Relaxed point defects in MgSnB2O6 (R-3)

Each is one defect in a periodic cell, named by the atoms that it adds and removes. Nearby atoms may have rearranged, and its site needn't be the most stable one. Unless it was free, the lattice is the bulk crystal's, which may come from another functional.

One O vacancy (B22Mg11O65Sn11, charge +2), loosely relaxed in r2SCAN:
109
Lattice="-2.3576 -1.3611 9.9583 -9.4302 2.7223 -4.9791 2.3576 -9.5279 -4.9791" pbc="T T T"
Sn -6.965 -3.907 -7.657
O -3.059 -7.979 -6.259
O -5.668 -6.74 -6.278
O -5.43 -3.93 -6.294
O -8.011 -2.839 -6.267
B -2.369 -6.775 -6.245
B -6.79 -7.296 -6.142
Mg -7.081 -1.389 -5.002
Mg -9.425 2.718 -4.975
Mg -4.67 -5.388 -4.938
O -6.453 -5.308 -3.845
B -7.099 -4.087 -3.76
O -6.058 -0.04 -3.808
B -4.716 -8.153 -3.74
O -1.343 -8.169 -3.696
O -4.016 -6.966 -3.731
O 0.72 -6.955 -3.681
O -1.665 -5.291 -3.7
O -8.482 -4.07 -3.748
O -3.724 -4.073 -3.706
B -2.345 -4.089 -3.691
O -6.384 -2.912 -3.736
O -8.747 -1.182 -3.717
O -3.997 -1.215 -3.728
B -9.425 0.013 -3.674
B 0.028 -8.155 -3.637
O -8.738 1.218 -3.623
O 0.76 -9.321 -3.525
Sn -6.951 1.301 -2.602
Sn -7.082 -6.803 -2.508
Sn -2.357 -6.815 -2.49
Sn -4.718 -2.713 -2.502
O -3.024 -8.336 -1.252
O -0.662 -6.718 -1.252
O -5.409 -6.637 -1.309
O -3.329 -5.462 -1.268
B 0.025 -5.524 -1.275
O -8.055 -5.441 -1.293
B -4.707 -5.449 -1.3
O -5.399 -4.254 -1.314
O -0.634 -4.318 -1.255
O -3.056 -2.567 -1.263
O -7.778 -2.502 -1.285
B -7.083 -1.315 -1.298
O -5.703 -1.327 -1.308
O -7.76 -0.099 -1.294
O -0.958 -9.54 -1.226
B -2.36 -1.381 -1.238
O -0.979 -1.392 -1.214
O -3.036 -0.176 -1.204
O -10.21 1.558 -1.109
Mg -7.033 -4.052 -0.081
Mg -4.702 -8.154 -0.026
Mg -2.352 -4.099 -0.004
Mg -4.728 0.018 -0.004
Mg -9.467 -0.09 0.09
Mg -0.198 -8.169 0.178
O -8.693 -3.829 1.116
O -6.384 -7.99 1.234
O -6.396 -5.595 1.246
B -9.419 -2.655 1.219
O -6.105 -2.707 1.243
B -4.732 -2.716 1.242
O -4.047 -1.513 1.231
O -8.462 1.403 1.172
O 0.661 -9.689 1.279
O -1.751 -7.995 1.347
O -8.455 -6.799 1.283
B -7.063 -6.791 1.256
O -3.781 -6.774 1.268
B -2.409 -6.784 1.31
O -1.682 -5.613 1.274
O -4.035 -3.901 1.258
O -1.375 -2.693 1.301
O -8.732 -1.478 1.286
O -6.393 0.181 1.26
Sn -2.385 -9.547 2.549
Sn -4.731 -5.416 2.484
Sn -0.009 -5.437 2.488
Sn -2.442 -1.372 2.463
Sn -7.05 -1.349 2.489
O -3.354 -8.16 3.742
B -0.007 -8.161 3.704
O -0.692 -6.964 3.707
O -5.419 -6.949 3.706
O -3.062 -5.257 3.711
B -7.086 -4.081 3.691
O -5.715 -4.092 3.723
B -2.362 -4.074 3.711
O -0.982 -4.076 3.726
O -7.786 -2.901 3.662
O -3.043 -2.871 3.717
O -10.126 -1.193 3.738
O -5.392 -1.199 3.716
B -9.426 -0.001 3.701
O -8.047 0.007 3.687
B -4.705 -0.005 3.729
O -10.113 1.197 3.707
O -0.704 -9.353 3.752
Mg -2.373 -6.782 4.964
Mg -4.698 -2.737 4.999
B -7.031 -1.386 6.203
O -1.357 -5.431 6.253
O -4.001 -4.265 6.266
O -1.693 -2.556 6.277
O -3.759 -1.353 6.284
B -2.383 -1.363 6.284
O -6.382 -0.177 6.255
Sn -2.36 -4.098 7.501

One O vacancy (B22Mg11O65Sn11), relaxed in r2SCAN:
109
Lattice="-2.3576 -1.3611 9.9583 -9.4302 2.7223 -4.9791 2.3576 -9.5279 -4.9791" pbc="T T T"
Sn -7.111 -4.321 -7.371
B -6.994 -6.628 -6.428
O -5.645 -6.74 -6.294
O -3.045 -7.993 -6.244
B -2.347 -6.8 -6.242
O -5.372 -3.92 -6.205
O -8.041 -2.764 -6.211
Mg -4.681 -5.424 -4.973
Mg -7.07 -1.383 -4.991
O 0.669 -9.345 -3.75
B -0.028 -8.15 -3.754
O -6.422 -5.294 -3.783
B -4.716 -8.17 -3.712
O -1.409 -8.168 -3.724
O -4.024 -6.977 -3.712
O 0.663 -6.974 -3.746
O -1.676 -5.278 -3.706
O -8.471 -4.082 -3.727
B -7.089 -4.086 -3.725
O -3.736 -4.075 -3.695
B -2.358 -4.08 -3.697
O -6.395 -2.9 -3.69
O -8.746 -1.192 -3.707
O -4.025 -1.209 -3.7
B -9.424 0.008 -3.702
O -6.089 -0.01 -3.72
O -8.729 1.198 -3.704
Sn -7.076 -6.805 -2.507
Sn -2.353 -6.804 -2.488
Sn -9.43 -2.713 -2.478
Sn -4.724 -2.728 -2.476
Sn -7.044 1.363 -2.51
O -0.977 -9.507 -1.259
O -3.045 -8.323 -1.257
O -0.674 -6.674 -1.254
O -5.414 -6.642 -1.284
O -3.34 -5.457 -1.256
B 0.023 -5.471 -1.253
O -8.049 -5.434 -1.307
B -4.72 -5.449 -1.27
O -5.412 -4.257 -1.268
O -0.677 -4.277 -1.26
O -3.054 -2.563 -1.258
O -7.776 -2.542 -1.25
B -7.082 -1.352 -1.263
O -5.704 -1.358 -1.264
B -2.357 -1.375 -1.268
O -0.978 -1.38 -1.272
O -3.045 -0.178 -1.258
O -7.764 -0.146 -1.265
O -10.146 1.808 -1.319
Mg -4.709 -8.171 -0.005
Mg -7.113 -4.105 0.043
Mg -2.351 -4.087 0.003
Mg -9.41 -0.011 0.034
Mg -4.729 -0.001 0.001
Mg -0.125 -8.17 0.105
O -8.399 -6.812 1.118
B -7.04 -6.818 1.211
O -8.453 1.368 1.245
O 0.683 -9.696 1.252
O -6.346 -8.017 1.251
O -1.708 -8 1.302
O -3.747 -6.786 1.275
B -2.376 -6.793 1.295
O -6.346 -5.623 1.255
O -1.664 -5.613 1.276
O -4.016 -3.911 1.27
B -9.429 -2.808 1.327
O -6.091 -2.725 1.264
B -4.713 -2.724 1.266
O -1.373 -2.699 1.279
O -8.733 -1.599 1.285
O -4.028 -1.524 1.258
O -6.398 0.157 1.267
O -8.774 -4.01 1.355
Sn -2.37 -9.545 2.509
Sn -4.715 -5.431 2.5
Sn -7.074 -1.38 2.495
Sn -2.367 -1.319 2.463
O -0.688 -9.355 3.696
O -3.327 -8.174 3.72
B 0.002 -8.161 3.703
O -5.376 -6.961 3.729
O -0.679 -6.96 3.72
O -3.035 -5.239 3.717
B -7.066 -4.089 3.724
O -5.678 -4.072 3.714
B -2.343 -4.047 3.71
O -0.963 -4.046 3.715
O -7.741 -2.885 3.743
O -3.014 -2.839 3.715
O -10.124 -1.197 3.719
O -5.399 -1.184 3.711
B -9.426 -0.006 3.697
O -8.048 -0.011 3.705
B -4.718 0.01 3.71
O -10.112 1.188 3.678
Mg -11.776 1.363 4.948
Mg -2.344 -6.798 4.994
Mg -4.711 -2.721 4.98
O -4.017 -4.253 6.249
O -1.672 -2.559 6.234
B -7.068 -1.375 6.247
O -3.74 -1.355 6.245
B -2.362 -1.366 6.244
O -6.374 -0.183 6.244
O -1.382 -5.46 6.262
Sn -2.35 -4.105 7.471

One O vacancy (B22Mg11O65Sn11, charge +1, atomic moments summing to 0.6 μB), loosely relaxed in r2SCAN:
109
Lattice="-2.3576 -1.3611 9.9583 -9.4302 2.7223 -4.9791 2.3576 -9.5279 -4.9791" pbc="T T T"
Sn -7.045 -4.116 -7.505
O -3.043 -7.99 -6.252
B -6.922 -6.931 -6.32
O -5.637 -6.757 -6.29
B -2.351 -6.791 -6.245
O -5.388 -3.927 -6.244
O -8.03 -2.774 -6.239
Mg -4.669 -5.406 -4.953
Mg -7.071 -1.382 -4.995
O -6.43 -5.301 -3.813
O -6.068 -0.028 -3.763
B -4.711 -8.164 -3.721
O -1.377 -8.171 -3.71
B -0.001 -8.155 -3.703
O -4.015 -6.973 -3.722
O 0.688 -6.967 -3.73
O -1.668 -5.286 -3.706
O -8.472 -4.077 -3.738
B -7.089 -4.087 -3.743
O -3.726 -4.075 -3.701
B -2.347 -4.085 -3.697
O -6.384 -2.907 -3.712
O -8.744 -1.187 -3.711
O -4.004 -1.213 -3.714
B -9.422 0.01 -3.688
O -8.73 1.209 -3.66
O 0.716 -9.338 -3.643
Sn -6.989 1.32 -2.552
Sn -7.073 -6.804 -2.507
Sn -2.35 -6.81 -2.488
Sn -9.429 -2.714 -2.488
Sn -4.717 -2.721 -2.487
O -3.03 -8.329 -1.254
O -0.663 -6.689 -1.258
O -5.408 -6.641 -1.294
B -4.712 -5.451 -1.283
O -3.332 -5.458 -1.262
B 0.021 -5.486 -1.263
O -8.047 -5.438 -1.298
O -5.403 -4.257 -1.288
O -0.664 -4.29 -1.261
O -3.051 -2.563 -1.262
O -7.773 -2.528 -1.265
B -2.354 -1.376 -1.256
B -7.077 -1.34 -1.278
O -5.699 -1.347 -1.285
O -7.757 -0.13 -1.278
O -0.963 -9.524 -1.249
O -0.974 -1.381 -1.248
O -3.035 -0.174 -1.233
O -10.178 1.67 -1.227
Mg -4.7 -8.166 -0.015
Mg -7.071 -4.083 -0.015
Mg -2.351 -4.091 -0.003
Mg -4.725 0.005 -0.003
Mg -0.153 -8.165 0.134
Mg -9.421 -0.043 0.054
O -6.359 -8.011 1.246
O -8.421 -6.813 1.195
B -7.044 -6.812 1.234
O -4.04 -1.522 1.239
O -8.451 1.378 1.224
O 0.68 -9.691 1.261
O -1.72 -7.997 1.32
O -3.757 -6.783 1.271
B -2.386 -6.79 1.299
O -6.366 -5.616 1.251
O -1.668 -5.613 1.273
O -8.739 -3.932 1.262
O -4.024 -3.909 1.263
B -9.423 -2.736 1.278
O -6.098 -2.722 1.253
B -4.723 -2.725 1.251
O -1.372 -2.696 1.286
O -8.727 -1.544 1.277
O -6.391 0.165 1.265
Sn -2.372 -9.548 2.523
Sn -4.718 -5.426 2.49
Sn -7.056 -1.367 2.492
Sn -2.413 -1.353 2.456
O -0.691 -9.354 3.719
O -3.334 -8.168 3.726
B 0.003 -8.162 3.703
O -5.392 -6.958 3.718
O -0.679 -6.962 3.715
O -3.042 -5.251 3.711
B -7.068 -4.084 3.708
O -5.688 -4.082 3.716
B -2.347 -4.063 3.709
O -0.967 -4.06 3.717
O -7.755 -2.893 3.709
O -3.027 -2.859 3.714
O -10.122 -1.193 3.725
O -5.392 -1.191 3.709
B -9.422 -0.003 3.699
O -8.043 -0.005 3.697
B -4.708 0.003 3.717
O -10.108 1.193 3.694
Mg -2.355 -6.79 4.976
Mg -4.701 -2.728 4.988
Mg -11.776 1.358 4.961
O -1.673 -2.556 6.249
B -7.043 -1.382 6.224
O -6.371 -0.182 6.247
O -1.37 -5.445 6.251
O -4.006 -4.259 6.253
O -3.74 -1.354 6.259
B -2.363 -1.363 6.257
Sn -2.354 -4.096 7.482
